Relaxed structures from a DFT study of CH3CH(CH3)NCCHNC(CH3)CH3 adsorbed on Co/Si-terminated CoSi(100)

They can include metastable forms and reference structures, such as a clean host or a free molecule. Learned potentials proposed many of the starting structures, and made any amorphous part.

A slab (C8Co64H14N2Si64), relaxed in rev-vdW-DF2 with the first 64 atoms held:
152
Lattice="12.4992 0 0 0 12.4992 0 0 0 25" pbc="T T F"
Co 0 2.219 6
Co 6.25 2.219 6
Co 3.125 5.344 6
Co 9.374 5.344 6
Co 0 8.469 6
Co 6.25 8.469 6
Co 3.125 11.594 6
Co 9.374 11.594 6
Si 0.983 0 6.055
Si 7.232 0 6.055
Si 4.107 3.125 6.055
Si 10.357 3.125 6.055
Si 0.983 6.25 6.055
Si 7.232 6.25 6.055
Si 4.107 9.374 6.055
Si 10.357 9.374 6.055
Si 4.687 0.58 6.874
Si 10.937 0.58 6.874
Co 2.468 1.562 6.929
Co 8.718 1.562 6.929
Si 1.562 3.704 6.874
Si 7.812 3.704 6.874
Co 5.593 4.687 6.929
Co 11.842 4.687 6.929
Si 4.687 6.829 6.874
Si 10.937 6.829 6.874
Co 2.468 7.812 6.929
Co 8.718 7.812 6.929
Si 1.562 9.954 6.874
Si 7.812 9.954 6.874
Co 5.593 10.937 6.929
Co 11.842 10.937 6.929
Co 4.687 2.468 8.21
Co 10.937 2.468 8.21
Co 1.562 5.593 8.21
Co 7.812 5.593 8.21
Co 4.687 8.718 8.21
Co 10.937 8.718 8.21
Co 1.562 11.842 8.21
Co 7.812 11.842 8.21
Si 0.58 1.562 8.264
Si 6.829 1.562 8.264
Si 3.704 4.687 8.264
Si 9.954 4.687 8.264
Si 0.58 7.812 8.264
Si 6.829 7.812 8.264
Si 3.704 10.937 8.264
Si 9.954 10.937 8.264
Co 5.344 0 9.139
Co 11.594 0 9.139
Si 3.125 0.983 9.084
Si 9.374 0.983 9.084
Co 2.219 3.125 9.139
Co 8.469 3.125 9.139
Si 0 4.107 9.084
Si 6.25 4.107 9.084
Co 5.344 6.25 9.139
Co 11.594 6.25 9.139
Si 3.125 7.232 9.084
Si 9.374 7.232 9.084
Co 2.219 9.374 9.139
Co 8.469 9.374 9.139
Si 0 10.357 9.084
Si 6.25 10.357 9.084
Co 6.263 2.213 10.425
Co 3.135 5.341 10.417
Co 9.371 5.338 10.404
Co 0.013 8.456 10.424
Co 6.26 8.471 10.425
Co 3.14 11.59 10.424
Co 9.402 11.598 10.436
Si 7.245 0.006 10.496
Co 12.494 2.23 10.457
Si 4.11 3.127 10.489
Si 10.354 3.105 10.523
Si 0.978 6.246 10.495
Si 7.223 6.259 10.475
Si 4.107 9.378 10.493
Si 10.362 9.371 10.485
Si 0.984 12.493 10.497
Si 4.696 0.569 11.297
Si 10.965 0.587 11.306
Co 2.491 1.525 11.305
Si 1.589 3.686 11.289
Si 7.797 3.696 11.306
Co 5.6 4.672 11.306
Si 4.686 6.823 11.301
Si 10.957 6.833 11.295
Co 2.479 7.78 11.311
Co 8.732 7.792 11.298
Si 1.571 9.934 11.299
Si 7.82 9.948 11.303
Co 5.617 10.917 11.31
Co 11.871 10.895 11.299
Co 8.756 1.549 11.375
Co 11.85 4.67 11.381
Co 4.739 2.499 12.605
Si 9.905 4.775 12.648
Co 1.593 5.583 12.597
Co 7.815 5.638 12.587
Co 4.729 8.744 12.605
Co 10.977 8.719 12.61
Co 1.625 11.848 12.611
Co 7.862 11.859 12.617
Si 6.855 1.59 12.78
Co 10.976 2.505 12.768
Si 6.849 7.812 12.835
Si 10.009 10.871 12.849
Si 0.636 1.532 12.863
Si 3.734 4.686 12.855
Si 0.593 7.753 12.876
Si 3.75 10.92 12.864
Co 2.25 3.058 13.389
Co 5.323 6.224 13.418
Co 2.21 9.311 13.4
Co 8.452 9.323 13.426
Co 11.63 12.414 13.371
Co 5.353 12.465 13.398
Si 9.493 0.745 13.487
Si 3.241 0.936 13.467
Co 8.428 3.212 13.509
Si 0.174 4.007 13.536
Si 6.305 4.114 13.5
Co 11.545 6.156 13.538
Si 3.213 7.199 13.466
Si 9.434 7.216 13.456
Si 0.11 10.285 13.46
Si 6.336 10.327 13.472
C 10.193 2.851 14.539
N 9.175 1.916 14.874
N 11.688 4.66 15.018
C 10.649 3.829 15.418
H 1.55 5.753 15.483
C 11.882 5.967 15.551
H 7.44 0 15.847
H 6.608 1.577 15.799
H 0.98 7.347 16.035
H 9.79 6.245 16.127
C 0.774 6.266 16.064
C 7.383 0.993 16.318
C 8.731 1.697 16.274
H 10.264 3.97 16.428
C 10.805 6.478 16.481
H 10.896 7.571 16.565
H 9.9 12.395 16.59
H 8.615 2.697 16.728
C 9.809 0.905 17.02
H 10.79 1.397 16.954
H 0.854 5.936 17.119
H 7.073 0.86 17.365
H 10.926 6.059 17.5
H 9.54 0.802 18.082

A slab (C8Co64H14N2Si64), relaxed in rev-vdW-DF2 with the first 64 atoms held:
152
Lattice="12.4992 0 0 0 12.4992 0 0 0 25" pbc="T T F"
Co 0 2.219 6
Co 6.25 2.219 6
Co 3.125 5.344 6
Co 9.374 5.344 6
Co 0 8.469 6
Co 6.25 8.469 6
Co 3.125 11.594 6
Co 9.374 11.594 6
Si 0.983 0 6.055
Si 7.232 0 6.055
Si 4.107 3.125 6.055
Si 10.357 3.125 6.055
Si 0.983 6.25 6.055
Si 7.232 6.25 6.055
Si 4.107 9.374 6.055
Si 10.357 9.374 6.055
Si 4.687 0.58 6.874
Si 10.937 0.58 6.874
Co 2.468 1.562 6.929
Co 8.718 1.562 6.929
Si 1.562 3.704 6.874
Si 7.812 3.704 6.874
Co 5.593 4.687 6.929
Co 11.842 4.687 6.929
Si 4.687 6.829 6.874
Si 10.937 6.829 6.874
Co 2.468 7.812 6.929
Co 8.718 7.812 6.929
Si 1.562 9.954 6.874
Si 7.812 9.954 6.874
Co 5.593 10.937 6.929
Co 11.842 10.937 6.929
Co 4.687 2.468 8.21
Co 10.937 2.468 8.21
Co 1.562 5.593 8.21
Co 7.812 5.593 8.21
Co 4.687 8.718 8.21
Co 10.937 8.718 8.21
Co 1.562 11.842 8.21
Co 7.812 11.842 8.21
Si 0.58 1.562 8.264
Si 6.829 1.562 8.264
Si 3.704 4.687 8.264
Si 9.954 4.687 8.264
Si 0.58 7.812 8.264
Si 6.829 7.812 8.264
Si 3.704 10.937 8.264
Si 9.954 10.937 8.264
Co 5.344 0 9.139
Co 11.594 0 9.139
Si 3.125 0.983 9.084
Si 9.374 0.983 9.084
Co 2.219 3.125 9.139
Co 8.469 3.125 9.139
Si 0 4.107 9.084
Si 6.25 4.107 9.084
Co 5.344 6.25 9.139
Co 11.594 6.25 9.139
Si 3.125 7.232 9.084
Si 9.374 7.232 9.084
Co 2.219 9.374 9.139
Co 8.469 9.374 9.139
Si 0 10.357 9.084
Si 6.25 10.357 9.084
Co 6.265 2.214 10.434
Co 12.489 2.204 10.424
Co 3.131 5.338 10.421
Co 9.381 5.335 10.431
Co 0.01 8.47 10.42
Co 6.258 8.466 10.422
Co 3.144 11.599 10.426
Co 9.385 11.596 10.419
Si 7.238 0.009 10.503
Si 4.112 3.133 10.485
Si 10.351 3.114 10.519
Si 0.978 6.245 10.485
Si 7.228 6.252 10.495
Si 4.108 9.376 10.492
Si 10.36 9.376 10.491
Si 0.993 12.485 10.466
Si 4.705 0.569 11.306
Si 10.926 0.574 11.325
Co 8.758 1.55 11.332
Co 2.507 1.556 11.309
Si 1.562 3.687 11.324
Si 7.805 3.712 11.295
Co 11.837 4.646 11.321
Co 5.593 4.668 11.309
Si 4.682 6.82 11.299
Si 10.935 6.823 11.295
Co 2.475 7.785 11.303
Co 8.729 7.79 11.304
Si 1.564 9.937 11.304
Si 7.816 9.947 11.297
Co 5.621 10.911 11.309
Co 11.856 10.934 11.322
Si 0.656 1.482 12.645
Co 4.706 2.491 12.613
Co 1.581 5.584 12.59
Co 7.846 5.631 12.618
Co 4.731 8.739 12.607
Co 10.99 8.741 12.608
Co 1.612 11.85 12.59
Co 7.869 11.875 12.636
Co 11.037 2.439 12.788
Si 3.741 10.918 12.844
Si 9.998 10.915 12.784
Si 6.822 1.582 12.857
Si 3.698 4.641 12.871
Si 9.976 4.694 12.869
Si 0.618 7.797 12.854
Si 6.855 7.802 12.854
Co 8.417 3.129 13.399
Co 5.307 6.209 13.404
Co 11.575 6.235 13.405
Co 2.215 9.324 13.407
Co 8.463 9.334 13.398
Co 5.341 12.442 13.409
Si 3.231 0.91 13.488
Si 6.308 4.098 13.473
Si 0.04 4.166 13.536
Si 3.204 7.19 13.453
Si 9.461 7.214 13.466
Si 0.095 10.316 13.502
Si 6.348 10.313 13.467
Co 11.631 12.433 13.495
Si 9.235 0.982 13.559
Co 2.212 2.976 13.57
C 11.361 1.716 14.59
N 10.443 0.681 14.922
N 0.668 3.21 15.032
H 1.762 5.587 15.43
C 12.328 2.192 15.464
C 1.975 3.423 15.559
H 10.149 10.587 15.803
H 8.564 11.402 15.893
C 2.261 4.826 16.042
H 3.343 5.032 16.035
H 2.258 1.35 16.202
C 10.255 0.203 16.316
C 9.566 11.346 16.346
H -0.001 1.8 16.467
C 2.484 2.375 16.526
H 3.575 2.474 16.615
H 11.266 0.09 16.746
H 8.449 1.345 16.692
H 9.949 2.245 17.039
C 9.469 1.258 17.098
H 1.904 4.932 17.085
H 9.454 11.016 17.389
H 2.055 2.529 17.537
H 9.394 0.968 18.156
